Relaxed surfaces of Y2Si2O7 (Pnma)

Miller indices refer to the conventional cell with roughly a = 13.7 Å, b = 8.1 Å, c = 5.0 Å. A slab's termination, or an adsorbate's site, needn't be the most stable one. Unless it was free, the lattice is the bulk crystal's, which may come from another functional.

A (100) slab (28 O, 8 Si and 8 Y atoms), relaxed in r2SCAN:
44
Lattice="5.0314 0 0 0 8.1546 0 0 0 28.5078" pbc="T T F"
O 4.978 0.654 7.769
O 4.978 3.423 7.769
Si 0.559 2.039 8.291
O 2.157 2.039 8.644
Y 3.41 0.157 9.196
Y 3.41 3.92 9.196
O 4.247 6.116 9.477
O 4.755 2.039 9.816
O 1.48 4.748 10.168
O 1.48 7.484 10.168
Si 0.629 6.116 10.267
Si 4.428 2.039 11.436
O 3.575 0.662 11.511
O 3.575 3.415 11.511
O 0.314 6.116 11.924
O 0.769 2.039 12.28
Y 1.707 4.17 12.554
Y 1.707 8.062 12.554
O 2.857 6.116 12.962
Si 4.424 6.116 13.316
O 4.984 4.776 14.019
O 4.984 7.456 14.019
O 2.468 0.699 14.489
O 2.468 3.378 14.489
Si 1.909 2.039 15.192
O 0.342 2.039 15.545
Y 4.223 0.092 15.953
Y 4.223 3.985 15.953
O 3.285 6.116 16.228
O 2.83 2.039 16.583
O 1.059 4.74 16.997
O 1.059 7.492 16.997
Si 1.912 6.116 17.072
Si 3.144 2.039 18.241
O 3.996 0.671 18.34
O 3.996 3.407 18.34
O 2.239 6.116 18.692
O 1.731 2.039 19.031
Y 0.894 4.235 19.312
Y 0.894 7.997 19.312
O 4.673 6.116 19.864
Si 3.074 6.116 20.217
O 2.462 4.731 20.739
O 2.462 7.501 20.739

A (210) slab (56 O, 16 Si and 16 Y atoms), relaxed in r2SCAN:
88
Lattice="5.0314 0 0 0 21.2867 0 0 0 25.9269" pbc="T T F"
O 1.122 8.071 7.833
O 1.393 18.714 7.833
O 3.157 10 8.029
O 4.39 20.644 8.029
O 0.027 2.333 8.34
O 2.489 12.977 8.34
Si 1.845 9.307 8.565
Si 0.67 19.95 8.565
Y 3.469 0.984 9.065
Y 4.078 11.628 9.065
Y 0.839 6.574 9.333
O 0.877 10.375 9.35
Y 1.676 17.217 9.333
O 1.639 21.019 9.35
Si 0.614 3.064 9.614
Si 1.902 13.707 9.614
O 0.069 4.588 9.839
O 2.447 15.231 9.839
O 2.198 2.906 9.911
O 0.317 13.549 9.911
O 2.252 8.45 10.014
O 0.264 19.094 10.014
O 2.655 6.033 10.544
O 4.893 16.676 10.544
O 4.716 7.718 10.786
O 2.831 18.361 10.786
O 4.782 2.331 10.884
O 2.765 12.974 10.884
Si 3.14 7.515 11.03
Si 4.407 18.158 11.03
O 3.638 0.108 11.258
O 3.909 10.752 11.258
Y 3.307 4.094 11.512
Y 4.24 14.738 11.512
Y 0.843 9.576 11.573
Y 1.673 20.22 11.573
Si 4.427 1.246 12.101
Si 3.12 11.889 12.101
O 2.516 7.979 12.425
O 0 18.622 12.425
O 0.767 0.719 12.777
O 1.749 11.362 12.777
O 1.505 4.061 12.875
O 1.01 14.704 12.875
O 3.526 2.187 13.052
O 4.021 12.83 13.052
O 4.264 5.529 13.15
O 3.283 16.173 13.15
O 0 8.912 13.502
O 2.516 19.556 13.502
Si 0.604 5.002 13.826
Si 1.911 15.645 13.826
Y 1.724 2.153 14.415
Y 3.359 7.315 14.354
Y 0.791 12.797 14.415
Y 4.189 17.958 14.354
O 1.394 6.14 14.669
O 1.122 16.783 14.669
Si 0.624 9.377 14.897
Si 1.891 20.02 14.897
O 0.25 3.917 15.042
O 2.266 14.56 15.042
O 2.201 9.174 15.141
O 0.315 19.817 15.141
O 2.377 0.215 15.383
O 0.139 10.858 15.383
O 4.767 8.441 15.913
O 2.78 19.084 15.913
O 2.833 3.342 16.016
O 4.714 13.986 16.016
O 4.963 1.66 16.088
O 2.585 12.303 16.088
Si 4.418 3.184 16.313
Si 3.129 13.827 16.313
O 3.393 6.516 16.577
Y 3.355 10.318 16.594
O 4.154 17.159 16.577
Y 4.192 20.961 16.594
Y 1.563 5.263 16.862
Y 0.953 15.907 16.862
Si 4.361 7.584 17.362
Si 3.186 18.228 17.362
O 5.005 3.914 17.587
O 2.542 14.558 17.587
O 0.641 6.891 17.898
O 1.874 17.534 17.898
O 3.638 8.82 18.094
O 3.909 19.463 18.094

A (310) slab (84 O, 24 Si and 24 Y atoms), relaxed in r2SCAN with the first 70 atoms held:
132
Lattice="5.0314 0 0 0 28.0287 0 0 0 30.1252" pbc="T T F"
O 4.268 26.92 11.873
O 2.21 8.144 12.035
O 2.822 12.767 12.121
O 0.764 22.02 12.283
O 3.566 23.574 12.322
Y 4.223 14.784 12.531
O 4.973 18.747 12.525
Y 3.324 0.906 12.608
Si 0.627 26.52 12.589
Si 0.615 2.989 12.899
O 0.058 4.502 12.937
O 4.698 7.64 12.936
O 3.981 10.716 12.969
O 2.182 2.815 13.21
O 2.574 5.953 13.208
Si 3.131 7.466 13.246
O 1.465 27.768 13.176
Y 0.808 9.55 13.538
Si 3.143 11.964 13.556
O 2.457 19.737 13.62
Y 1.708 23.701 13.614
O 1.05 14.91 13.823
O 3.28 16.465 13.863
O 0.306 25.717 14.025
O 4.725 2.312 14.111
O 1.752 11.564 14.273
O 3.981 13.118 14.312
Y 3.324 4.328 14.521
O 2.574 8.291 14.515
Si 1.889 16.064 14.579
Y 4.223 18.479 14.598
Si 1.901 20.562 14.889
O 2.457 22.075 14.927
O 2.849 25.213 14.926
O 3.566 0.261 14.959
O 1.05 17.313 15.166
O 0.333 20.389 15.2
O 4.973 23.526 15.198
Si 4.416 25.04 15.236
Si 4.404 1.509 15.546
Y 1.708 27.123 15.528
O 0.058 9.282 15.61
Y 0.808 13.245 15.604
O 1.465 4.455 15.813
O 4.268 6.009 15.853
O 2.21 15.261 16.015
O 2.822 19.885 16.1
O 0.764 1.108 16.263
O 3.566 2.663 16.302
Y 4.223 21.901 16.511
O 4.973 25.864 16.505
Si 0.627 5.609 16.569
Y 3.324 8.023 16.588
Si 0.615 10.107 16.879
O 0.058 11.62 16.917
O 4.698 14.758 16.916
O 3.981 17.834 16.949
O 1.465 6.857 17.156
O 2.182 9.933 17.19
O 2.574 13.071 17.188
Si 3.131 14.584 17.226
Y 0.808 16.667 17.518
Si 3.143 19.082 17.536
Y 1.708 2.789 17.594
O 2.457 26.855 17.6
O 1.05 22.028 17.803
O 3.28 23.582 17.843
O 0.306 4.806 18.005
O 4.725 9.429 18.09
O 1.752 18.681 18.253
O 5.015 23.037 7.675
O 4.447 19.966 7.892
O 1.41 17.954 8.051
Si 0.7 19.322 8.544
Y 3.484 21.76 8.61
Si 0.57 23.953 8.837
O 4.995 25.421 9.096
O 1.686 20.467 9.172
O 2.159 23.777 9.164
O 2.471 12.432 9.651
Y 1.633 16.726 9.787
O 3.1 9.447 9.886
O 1.049 7.484 10.002
O 0.237 18.671 10.087
O 4.742 23.179 10.146
Si 1.785 8.837 10.507
Y 3.383 25.092 10.516
Y 4.069 11.239 10.627
Si 1.905 13.36 10.807
O 2.449 14.901 10.79
O 2.795 18.077 11.021
O 3.587 21.144 11.012
O 0.832 9.991 11.163
O 0.327 13.262 11.162
O 4.895 16.431 11.155
Si 4.378 17.978 11.266
Y 1.68 20.071 11.493
Si 4.408 22.412 11.564
O 0.008 2.116 11.691
Y 0.846 6.265 11.744
O 1.505 25.403 11.838
O 4.02 20.199 18.287
Y 3.362 11.308 18.381
O 2.524 15.457 18.434
Si 1.893 23.19 18.561
Y 4.196 25.531 18.632
Si 1.862 27.624 18.859
O 2.38 1.142 18.97
O 2.843 4.311 18.963
O 3.348 7.583 18.963
O 1.071 24.458 19.113
O 0.28 27.524 19.104
O 4.965 2.672 19.335
Si 4.421 4.213 19.318
Y 1.553 6.334 19.498
Si 4.301 8.736 19.618
Y 0.867 20.509 19.609
O 2.226 22.423 19.979
O 2.752 26.931 20.038
O 3.565 10.089 20.123
O 0.584 8.126 20.24
Y 4.148 0.848 20.338
O 4.987 5.141 20.474
O 2.479 20.181 21.029
O 4.675 21.825 20.962
O 4.201 25.135 20.953
Si 3.086 21.649 21.289
Y 0.968 23.842 21.515
Si 3.216 26.28 21.581
O 3.926 27.648 22.074
O 1.932 25.636 22.233
O 2.499 22.565 22.451
